Relaxed surfaces of MoN (Pm-3m)

Miller indices refer to the conventional cell with roughly a = 4.1 Å. A slab's termination, or an adsorbate's site, needn't be the most stable one. Unless it was free, the lattice is the bulk crystal's, which may come from another functional.

A (211) slab (21 Mo and 21 N atoms), relaxed in r2SCAN with the first 18 atoms held:
42
Lattice="5.7898 0 0 0 7.0911 0 0 0 27.1153" pbc="T T F"
Mo 1.447 2.364 11.468
Mo 4.342 2.364 11.468
N 1.447 5.909 11.468
N 4.342 5.909 11.468
N 2.895 1.182 12.304
Mo 2.895 4.727 12.304
Mo 1.447 0 13.14
Mo 4.342 0 13.14
N 1.447 3.546 13.14
N 4.342 3.546 13.14
Mo 0 2.364 13.976
N 0 5.909 13.976
N 1.447 1.182 14.811
N 4.342 1.182 14.811
Mo 1.447 4.727 14.811
Mo 4.342 4.727 14.811
Mo 2.895 0 15.647
N 2.895 3.546 15.647
N 0.077 0.049 7.112
N 1.781 3.484 8.204
Mo 1.486 6.957 8.276
Mo 4.407 7.077 8.304
N 3.048 5.727 8.69
Mo 2.772 2.18 8.988
Mo 1.448 4.642 9.674
N 1.429 1.122 9.79
N 4.424 1.223 9.758
Mo 4.391 4.824 9.931
N 5.787 3.53 10.519
Mo 0.074 7.007 10.622
Mo 1.497 2.342 16.446
Mo 4.292 2.343 16.439
N 1.448 5.859 16.499
N 4.337 5.858 16.504
N 0.001 1.188 17.402
Mo 5.786 4.616 17.401
Mo 1.404 7.082 17.959
Mo 4.382 7.09 17.963
N 1.431 3.577 18.25
N 4.367 3.572 18.255
Mo 2.896 2.567 18.767
N 2.893 0.585 19.138
